Relaxed structures from a DFT study of interstitial H near the interface of Al2O3 on GaN(0001)

They can include metastable forms and reference structures, such as a clean host or a free molecule. Learned potentials proposed many of the starting structures, and made any amorphous part.

A periodic cell (Al104Ga150H9N150O158, net moment 1 μB), relaxed in HSE06:
571
Lattice="11.037 11.47 0 -11.92 11.47 0 -0.3313 -0.3754 23.6772" pbc="T T T"
N -3.618 5.5 0.042
N 0.793 10.091 0.039
N -4.058 16.97 0.044
N 0.352 21.559 0.038
N 2.525 4.007 0.078
N -0.524 4.788 0.124
N -3.178 13.929 0.117
N 8.299 13.929 0.116
N 2.084 15.477 0.079
N -0.965 16.257 0.127
N 0.336 1.689 0.195
N 4.748 6.269 0.171
N -4.516 8.557 0.154
N 6.962 8.557 0.154
N -7.574 9.367 0.187
N 3.904 9.367 0.187
N -5.38 11.644 0.236
N 6.097 11.645 0.236
N -0.105 13.16 0.198
N 4.306 17.738 0.172
N 1.683 7.066 0.256
N -1.434 7.835 0.291
N -2.323 10.891 0.282
N 9.155 10.891 0.281
N 1.242 18.535 0.258
N -1.875 19.304 0.292
Ga -8.934 10.629 0.742
Ga 2.545 10.63 0.743
Ga -6.76 12.956 0.673
Ga 4.718 12.956 0.675
Ga -9.762 13.667 0.702
Ga 1.717 13.667 0.704
Ga -4.565 15.211 0.675
Ga 6.912 15.211 0.673
Ga -1.003 3.011 0.771
Ga 1.225 5.246 0.8
Ga -1.902 6.006 0.801
Ga -4.923 6.753 0.772
Ga 3.481 7.577 0.819
Ga 0.341 8.36 0.834
Ga -5.811 9.83 0.828
Ga 5.667 9.831 0.828
Ga -0.513 11.34 0.8
Ga -1.444 14.481 0.774
Ga -7.609 15.942 0.75
Ga 3.869 15.942 0.752
Ga 0.783 16.715 0.803
Ga -2.343 17.476 0.803
Ga -5.365 18.223 0.772
Ga 3.039 19.046 0.821
Ga -0.1 19.829 0.835
Ga -0.955 22.809 0.798
Ga -2.794 9.086 0.883
Ga 8.685 9.086 0.884
Ga -3.619 12.202 0.853
Ga 7.859 12.202 0.851
N 2.114 2.205 2.671
N -0.977 2.976 2.721
N 4.308 4.494 2.712
N 1.228 5.267 2.741
N -4.948 6.79 2.732
N 6.53 6.79 2.732
N -8.938 10.624 2.706
N 2.54 10.626 2.708
N -0.525 11.378 2.741
N -6.734 12.916 2.663
N 4.743 12.916 2.665
N 1.671 13.676 2.675
N -1.418 14.446 2.724
N -4.524 15.202 2.675
N 6.953 15.203 2.673
N 3.864 15.964 2.714
N 0.786 16.736 2.745
N -0.966 22.846 2.739
N -1.867 6.019 2.751
N 3.438 7.567 2.756
N 0.353 8.335 2.768
N -2.755 9.094 2.806
N 8.723 9.094 2.807
N -5.831 9.858 2.764
N 5.648 9.858 2.764
N -3.631 12.165 2.779
N 7.847 12.164 2.777
N -2.307 17.489 2.753
N 2.995 19.036 2.757
N -0.088 19.804 2.77
Ga -8.486 12.408 3.339
Ga 2.991 12.409 3.343
Ga -6.28 14.689 3.332
Ga 5.198 14.689 3.332
Ga 0.354 1.7 3.355
Ga 2.55 3.98 3.357
Ga -0.537 4.754 3.383
Ga -3.638 5.502 3.359
Ga 4.763 6.276 3.357
Ga 1.673 7.049 3.391
Ga -1.42 7.806 3.39
Ga -4.522 8.571 3.405
Ga 6.957 8.571 3.405
Ga -7.61 9.36 3.372
Ga 3.869 9.361 3.372
Ga 0.796 10.116 3.402
Ga -2.299 10.886 3.399
Ga 9.18 10.887 3.398
Ga -5.412 11.658 3.367
Ga 6.066 11.658 3.367
Ga -0.087 13.171 3.36
Ga -3.193 13.958 3.371
Ga 8.283 13.958 3.366
Ga 2.107 15.45 3.362
Ga -0.978 16.223 3.388
Ga -4.079 16.972 3.36
Ga 4.321 17.746 3.358
Ga 1.231 18.517 3.395
Ga -1.862 19.276 3.39
Ga 0.354 21.585 3.402
N 0.349 1.693 5.312
N 2.541 3.985 5.314
N -0.535 4.751 5.335
N -3.629 5.518 5.312
N 4.76 6.291 5.311
N 1.666 7.046 5.337
N -1.415 7.808 5.34
N -4.511 8.588 5.347
N 6.967 8.589 5.347
N -7.611 9.357 5.323
N 3.867 9.358 5.323
N 0.785 10.107 5.345
N -2.292 10.882 5.346
N 9.186 10.883 5.346
N -5.4 11.653 5.316
N 6.076 11.653 5.316
N -8.492 12.404 5.296
N 2.983 12.407 5.303
N -0.093 13.164 5.318
N -3.179 13.941 5.327
N 8.294 13.94 5.32
N -6.276 14.695 5.293
N 5.201 14.696 5.293
N 2.098 15.454 5.32
N -0.977 16.22 5.341
N -4.071 16.988 5.312
N 4.318 17.761 5.312
N 1.223 18.513 5.343
N -1.857 19.279 5.34
N 0.343 21.577 5.346
Ga 4.315 4.5 5.926
Ga -4.947 6.795 5.95
Ga 6.531 6.796 5.95
Ga -6.732 12.918 5.947
Ga 4.745 12.919 5.948
Ga 6.964 15.209 5.949
Ga 3.873 15.97 5.926
Ga -0.086 -0.081 5.992
Ga 2.108 2.2 5.961
Ga -0.973 2.963 5.964
Ga 1.226 5.263 5.978
Ga -1.866 6.023 5.966
Ga -8.046 7.567 5.952
Ga 3.433 7.568 5.951
Ga 0.345 8.322 5.986
Ga -2.732 9.092 5.973
Ga 8.746 9.093 5.973
Ga -5.843 9.87 5.957
Ga 5.635 9.871 5.958
Ga -8.933 10.63 5.973
Ga 2.545 10.63 5.974
Ga -0.528 11.387 5.992
Ga -3.63 12.152 5.96
Ga 7.847 12.152 5.96
Ga 1.663 13.672 5.974
Ga -1.41 14.434 5.978
Ga -4.513 15.209 5.95
Ga 0.784 16.731 5.988
Ga -2.309 17.495 5.965
Ga -0.096 19.792 5.987
N 2.112 2.19 7.915
N -0.98 2.948 7.916
N -4.069 3.742 7.899
N 4.313 4.512 7.87
N 1.222 5.274 7.943
N -1.869 6.02 7.917
N -4.937 6.814 7.894
N 6.542 6.814 7.894
N -8.052 7.573 7.901
N 3.429 7.576 7.901
N 0.347 8.316 7.94
N -2.713 9.091 7.923
N -5.846 9.882 7.904
N 5.632 9.882 7.904
N -8.944 10.627 7.923
N 2.533 10.63 7.923
N -11.992 11.379 7.95
N -0.514 11.377 7.948
N -3.625 12.141 7.913
N 7.849 12.138 7.913
N -6.741 12.921 7.894
N 4.733 12.922 7.894
N 1.655 13.671 7.935
N -1.4 14.423 7.939
N -4.506 15.211 7.899
N 3.87 15.983 7.87
N -2.312 17.492 7.915
N -0.094 19.785 7.941
N -3.154 20.562 7.923
N 0.775 16.731 7.959
Ga -2.749 2.453 8.533
Ga 2.568 3.977 8.54
Ga -6.71 6.3 8.488
Ga 4.769 6.3 8.488
Ga -4.5 8.617 8.512
Ga 6.979 8.618 8.512
Ga -7.614 9.363 8.537
Ga 3.864 9.366 8.538
Ga -3.182 13.925 8.536
Ga -6.285 14.706 8.502
Ga 5.191 14.706 8.502
Ga 2.129 15.449 8.542
Ga 0.351 1.679 8.622
Ga -0.57 4.743 8.575
Ga -3.635 5.529 8.556
Ga 1.679 7.061 8.571
Ga -1.412 7.788 8.583
Ga -10.687 10.085 8.613
Ga 0.791 10.086 8.612
Ga -2.283 10.88 8.575
Ga 9.195 10.882 8.576
Ga -5.405 11.673 8.551
Ga 6.069 11.672 8.552
Ga -8.492 12.398 8.579
Ga 2.981 12.403 8.582
Ga -0.092 13.141 8.627
Ga -1.015 16.219 8.577
Ga -4.076 16.999 8.555
Ga 1.236 18.527 8.573
Ga -1.853 19.259 8.582
H 0.767 3.425 9.527
N -6.697 6.321 10.411
N 4.787 6.324 10.411
N -4.489 8.671 10.444
N 6.99 8.67 10.444
N -6.282 14.727 10.427
N 5.19 14.728 10.428
N -2.737 2.46 10.471
N 2.621 3.985 10.521
N -3.669 5.538 10.519
N -1.41 7.759 10.538
N -7.625 9.378 10.478
N 3.853 9.378 10.478
N -2.258 10.889 10.522
N 9.217 10.884 10.524
N -5.43 11.72 10.498
N 6.046 11.721 10.5
N -8.52 12.399 10.537
N 2.958 12.398 10.537
N -3.176 13.929 10.472
N 2.159 15.448 10.503
N -4.104 17.005 10.518
N -1.849 19.224 10.537
N -0.618 4.761 10.571
N 1.699 7.032 10.557
N -10.674 10.015 10.579
N 0.805 10.02 10.577
N -0.094 13.108 10.625
N -1.043 16.216 10.552
N 1.258 18.498 10.558
N 0.341 1.618 10.651
Ga -4.087 3.722 11.047
Ga 1.225 5.223 11.011
Ga -4.523 15.19 11.049
Ga 0.783 16.687 11.004
Ga 4.396 4.563 11.078
Ga -4.969 6.876 11.067
Ga 6.517 6.876 11.066
Ga -7.988 7.589 11.081
Ga 3.493 7.589 11.082
Ga -2.705 9.115 11.088
Ga 8.773 9.108 11.088
Ga -5.847 9.926 11.058
Ga 5.632 9.925 11.058
Ga -1.444 14.401 11.14
Ga 3.936 16.028 11.07
Ga 2.129 2.213 11.216
Ga -1.009 2.93 11.152
Ga -8.939 10.616 11.207
Ga 2.54 10.616 11.207
Ga -3.637 12.147 11.163
Ga 7.841 12.145 11.163
Ga -6.768 12.994 11.161
Ga 4.707 12.994 11.163
Ga 1.683 13.686 11.202
Ga -1.957 6.035 11.279
Ga 0.339 8.238 11.25
Ga -11.991 11.254 11.304
Ga -0.507 11.272 11.293
Ga -2.385 17.492 11.27
Ga -0.101 19.703 11.251
H -3.597 12.11 12.704
H 7.882 12.112 12.704
O 1.095 5.034 12.841
O -4.892 7.4 12.83
O 6.59 7.394 12.829
O 0.653 16.502 12.835
O -7.592 7.512 12.882
O 3.889 7.508 12.883
O -2.399 8.968 12.919
O -6.148 10.001 12.874
O 5.333 9.997 12.874
O -7.113 13.404 12.933
O 4.358 13.407 12.936
O -4.602 14.842 12.872
O 6.872 14.845 12.871
O -7.149 16.247 12.928
O 4.318 16.247 12.921
O -2.839 20.433 12.919
O 1.398 13.932 13.043
O 1.838 2.467 13.052
O -1.089 3.009 13.086
O -2.453 6.145 13.139
O -0.242 10.711 13.091
O -8.921 10.843 13.095
O 2.559 10.84 13.094
O -1.526 14.477 13.079
O -2.884 17.609 13.133
O -0.684 22.169 13.099
O 0.227 7.856 13.162
O -0.213 19.321 13.162
Al -3.336 7.684 13.662
Al -6.318 14.772 13.744
Al 5.158 14.775 13.743
Al -3.774 19.147 13.66
Al 0.504 3.596 13.792
Al -6.181 8.39 13.802
Al 5.301 8.385 13.803
Al 0.068 15.06 13.787
Al -2.763 2.908 13.889
Al 4.034 6.077 13.915
Al 0.836 6.382 13.942
Al -7.311 10.898 13.937
Al 4.168 10.892 13.937
Al -3.197 14.376 13.884
Al 3.592 17.549 13.912
Al 0.396 17.848 13.939
Al -0.905 9.209 14.066
Al -1.347 20.67 14.07
Al -10.348 11.134 14.312
Al 1.131 11.14 14.308
Al -9.092 13.873 14.542
Al 2.395 13.871 14.53
O -3.266 12.805 14.749
O 8.211 12.803 14.749
O -0.294 5.24 14.828
O 2.432 6.203 14.758
O 6.972 8.624 14.849
O -0.731 16.708 14.829
O 1.991 17.671 14.756
Al -2.146 5.746 14.916
O -4.508 8.627 14.851
Al -2.582 17.212 14.913
O -7.223 9.426 14.972
O 4.257 9.422 14.973
O -6.391 11.945 15.012
O 5.087 11.942 15.009
O -7.802 15.051 15.005
O 3.68 15.051 15.004
O -6.392 6.871 15.055
O 5.088 6.868 15.056
O -1.837 7.63 15.106
O -2.276 19.098 15.104
O 0.417 0.783 15.176
O -2.51 4.028 15.181
O 0.709 9.629 15.235
O 9.446 10.249 15.213
O -2.031 10.253 15.213
O -8.882 12.22 15.228
O 2.598 12.22 15.224
O -0.024 12.256 15.175
O -5.265 14.45 15.224
O 6.216 14.449 15.22
O -2.949 15.496 15.178
O 0.268 21.092 15.239
O 1.343 3.148 15.364
Al -1.775 11.979 15.366
Al 9.702 11.975 15.365
O 0.91 14.616 15.356
Al -4.898 12.645 15.586
Al 6.579 12.643 15.584
O -3.954 5.947 15.669
O -4.392 17.417 15.663
Al -3.509 9.642 15.935
Al 7.967 9.64 15.934
Al -4.976 7.33 16.121
Al 6.504 7.328 16.121
Al -4.018 4.224 16.291
Al -4.457 15.695 16.288
Al 2.423 6.49 16.507
O -4.22 11.095 16.547
O 7.257 11.093 16.547
Al -7.422 12.312 16.5
Al 4.056 12.311 16.498
Al 1.983 17.961 16.505
Al 0.62 1.973 16.639
Al -0.163 5.066 16.63
Al 0.184 13.448 16.635
Al -0.6 16.541 16.631
Al -7.408 9.16 16.66
Al 4.07 9.158 16.66
Al -7.574 15.425 16.732
Al 3.902 15.425 16.731
O -1.154 1.448 16.835
O -8.889 8.216 16.843
O 2.585 8.217 16.842
O -1.592 12.924 16.834
O 0.749 6.494 16.893
Al 0.974 9.096 16.889
O 0.308 17.975 16.89
Al 0.532 20.556 16.891
O -1.749 5.828 16.961
Al -1.863 7.612 17.023
O -2.189 17.298 16.961
Al -2.305 19.08 17.023
O -3.509 8.283 17.081
O 7.969 8.279 17.079
O -5.77 12.904 17.201
O 5.708 12.903 17.198
O -8.104 13.834 17.296
O 3.374 13.833 17.294
O 3.232 5.214 17.413
O -6.152 8.057 17.35
O 5.327 8.055 17.35
O -0.712 8.899 17.44
O -5.998 15.986 17.373
O 5.478 15.983 17.373
O 2.788 16.683 17.412
O -1.156 20.369 17.441
O -0.015 3.558 17.511
O -7.502 10.753 17.461
O 3.975 10.753 17.459
O -0.445 15.033 17.509
O -2.973 3.822 17.773
O -3.413 15.293 17.771
Al -1.918 2.46 18.025
Al -2.361 13.93 18.025
Al -4.772 11.831 18.069
Al 6.706 11.831 18.067
O -10.423 12.865 18.124
O 1.057 12.868 18.124
O -9.931 9.851 18.474
O 1.548 9.855 18.474
Al -2.418 5.359 18.699
O -3.424 12.652 18.749
O 8.054 12.652 18.749
Al -2.858 16.828 18.698
O -1.784 7.218 19.002
Al -8.616 13.796 18.985
Al 2.861 13.795 18.983
O -2.226 18.687 19.002
Al -6.412 7.684 19.066
Al 5.067 7.683 19.066
Al -1.207 9.31 19.12
Al -1.65 20.778 19.12
O -5.573 10.796 19.248
O 5.905 10.797 19.247
Al -10.392 11.448 19.206
Al 1.087 11.451 19.207
Al -6.029 16.112 19.2
Al 5.448 16.111 19.2
O -0.635 11.025 19.315
O -1.077 22.493 19.316
Al 0.307 3.47 19.385
O 2.133 3.68 19.355
Al 2.927 5.323 19.376
O -6.832 6.016 19.418
O 4.647 6.016 19.42
O -7.738 8.816 19.426
O 3.74 8.816 19.424
O -2.797 10.122 19.369
O 8.68 10.121 19.368
Al -7.391 10.654 19.358
Al 4.086 10.655 19.356
Al -0.133 14.941 19.383
O 1.693 15.15 19.356
O -1.214 16.431 19.45
Al 2.486 16.793 19.376
O -0.923 2.201 19.503
O -0.774 4.961 19.452
O 1.67 6.646 19.461
O -1.363 13.672 19.501
O 1.228 18.115 19.46
O -8.531 12.073 19.6
O 2.947 12.074 19.6
O -3.945 5.204 19.708
Al 1.936 8.45 19.652
Al -2.063 11.976 19.683
Al 9.414 11.975 19.682
O -7.113 14.75 19.68
O 4.364 14.749 19.679
O -4.385 16.673 19.709
Al 1.495 19.919 19.653
Al -0.202 6.667 19.816
Al -0.643 18.137 19.817
O -4.991 8.104 19.945
O 6.488 8.104 19.944
Al -4.369 9.692 19.873
Al 7.108 9.693 19.873
O 0.108 8.502 20.082
O -0.334 19.971 20.084
O -10.341 11.188 21.137
O 1.137 11.19 21.138
O 0.535 3.628 21.311
O 3.047 5.137 21.303
O -7.506 10.623 21.323
O 3.972 10.624 21.323
O 0.093 15.098 21.312
O 2.605 16.608 21.304
O -2.606 12.103 21.414
O 8.871 12.102 21.413
O -5.188 13.573 21.354
O 6.289 13.573 21.354
O -9.444 8.653 21.471
O 2.034 8.654 21.471
O -8.519 13.756 21.549
O -6.116 16.25 21.537
O 5.362 16.249 21.537
O -2.518 3.86 21.589
O -0.702 6.319 21.557
O -4.239 9.759 21.641
O 7.238 9.76 21.641
O 2.96 13.756 21.55
Al -6.681 14.42 21.564
Al 4.796 14.42 21.563
O -2.958 15.33 21.591
O -1.144 17.788 21.558
Al -3.879 5.132 21.654
O -3.462 6.923 21.729
O -6.653 7.644 21.748
O 4.825 7.645 21.748
O -1.452 9.264 21.745
Al -8.759 11.926 21.676
Al 2.719 11.927 21.677
Al -4.319 16.602 21.655
O -3.904 18.393 21.73
O -1.895 20.733 21.745
Al 0.474 9.595 21.768
Al 0.032 21.064 21.768
Al 2.234 3.646 21.864
Al -0.873 4.522 21.918
Al -4.851 8.071 21.893
Al 6.627 8.071 21.893
Al -3.576 13.609 21.908
Al 7.902 13.609 21.907
Al 1.792 15.116 21.865
Al -1.314 15.991 21.92
Al 4.476 5.899 21.986
Al -7.819 9.006 22.009
Al 3.659 9.007 22.009
Al 4.034 17.369 21.988
Al -1.854 7.527 22.143
Al -2.715 10.479 22.14
Al 8.762 10.478 22.14
Al -2.295 18.997 22.144
H -0.017 1.294 22.854
H 1.349 6.719 22.915
H -5.675 11.237 22.895
H 5.801 11.238 22.895
H -0.459 12.765 22.856
H 0.907 18.187 22.917
N -8.828 11.984 23.652
N 2.65 11.984 23.654
N -6.662 14.339 23.654
N 4.816 14.339 23.655
